Relaxed crystal structures

MnSnN2 (Pna21), relaxed in r2SCAN:
{"group": "Pna2_1", "cell": {"a": 5.877, "b": 6.873, "c": 5.562}, "sites": [["Mn", "4a", 0.0802, 0.6249, 0], ["Sn", "4a", 0.0835, 0.1245, -0.0004], ["N", "4a", 0.0804, 0.1218, 0.3734], ["N", "4a", 0.0849, 0.6289, 0.377]]}

Li2MnSnS4 (Pc), relaxed in r2SCAN:
{"group": "Pn", "cell": {"a": 6.451, "b": 6.844, "c": 8.014, "beta": 90.14}, "sites": [["Li", "2a", 0, 0.8392, 0.625], ["Li", "2a", 0.0019, 0.332, 0.878], ["Sn", "2a", 0.0043, 0.8298, 0.1261], ["Mn", "2a", 0.0035, 0.3295, 0.3741], ["S", "2a", 0.3809, 0.8388, 0.6276], ["S", "2a", 0.3819, 0.3362, 0.8717], ["S", "2a", 0.3778, 0.8229, 0.1247], ["S", "2a", 0.3786, 0.3303, 0.3786]]}

Li3Mn2Sn2S8 (P2), relaxed in r2SCAN:
{"group": "P2", "cell": {"a": 5.865, "b": 9.958, "c": 5.897, "beta": 91.23}, "sites": [["Li", "1a", 0, 0, 0], ["Li", "1b", 0, 0.7323, 0.5], ["Li", "1c", 0.5, 0.2486, 0], ["Mn", "1b", 0, 0.2535, 0.5], ["Mn", "1c", 0.5, 0.7359, 0], ["Sn", "1a", 0, 0.4879, 0], ["Sn", "1d", 0.5, 0.997, 0.5], ["S", "2e", 0.2381, 0.35, 0.2504], ["S", "2e", 0.2507, 0.131, 0.735], ["S", "2e", 0.251, 0.6077, 0.7613], ["S", "2e", 0.2604, 0.8661, 0.2505]]}

LiMnSnS4 (P4122), relaxed in r2SCAN:
{"group": "P4_122", "cell": {"a": 7.173, "c": 11.025}, "sites": [["Mn", "4a", 0, 0.2391, 0], ["Sn", "4b", 0.5, 0.2352, 0], ["Li", "4c", 0.2504, 0.2504, 0.375], ["S", "8d", -0.0099, 0.2355, 0.2419], ["S", "8d", 0.5224, 0.2377, 0.2409]]}

MnFeCo4Sn2 (P4/mmm), relaxed in r2SCAN:
{"group": "P4/mmm", "cell": {"a": 4.207, "c": 5.954}, "sites": [["Mn", "1a", 0, 0, 0], ["Fe", "1d", 0.5, 0.5, 0.5], ["Sn", "1c", 0.5, 0.5, 0], ["Sn", "1b", 0, 0, 0.5], ["Co", "4i", 0, 0.5, 0.2557]]}

LiMn2SnS6 (P-31m), relaxed in r2SCAN:
{"group": "P-31m", "cell": {"a": 6.068, "c": 6.216}, "sites": [["Sn", "1a", 0, 0, 0], ["Li", "1b", 0, 0, 0.5], ["Mn", "2c", "1/3", "2/3", 0], ["S", "6k", 0.3497, 0, 0.2248]]}

CaMn2SnS6 (C2/m), relaxed in r2SCAN:
{"group": "C2/m", "cell": {"a": 6.169, "b": 10.982, "c": 6.944, "beta": 106.71}, "sites": [["Sn", "2b", 0, 0.5, 0], ["Ca", "2c", 0, 0, 0.5], ["Mn", "4g", 0, 0.1623, 0], ["S", "4i", 0.2352, 0, 0.2151], ["S", "8j", 0.2527, 0.3321, 0.2037]]}

NaMn2SnS6 (C2/m), relaxed in r2SCAN:
{"group": "C2/m", "cell": {"a": 6.109, "b": 10.616, "c": 7.271, "beta": 107.41}, "sites": [["Sn", "2b", 0, 0.5, 0], ["Na", "2c", 0, 0, 0.5], ["Mn", "4g", 0, 0.1648, 0], ["S", "4i", 0.2195, 0, 0.2004], ["S", "8j", 0.2511, 0.326, 0.1964]]}

Mn5Co10Sn2Sb3 (C2/m), relaxed in r2SCAN:
{"group": "I2/m", "cell": {"a": 9.419, "b": 5.963, "c": 9.418, "beta": 90}, "sites": [["Sb", "2a", 0, 0, 0], ["Sn", "4i", 0.4001, 0, 0.2004], ["Sb", "4i", 0.8002, 0, 0.3996], ["Mn", "2b", 0, 0.5, 0], ["Mn", "4i", 0.3979, 0.5, 0.2013], ["Mn", "4i", 0.8034, 0.5, 0.4007], ["Co", "8j", 0.1995, 0.2499, 0.0972], ["Co", "8j", 0.8983, 0.2476, 0.199], ["Co", "4h", 0.5, 0.2546, 0]]}
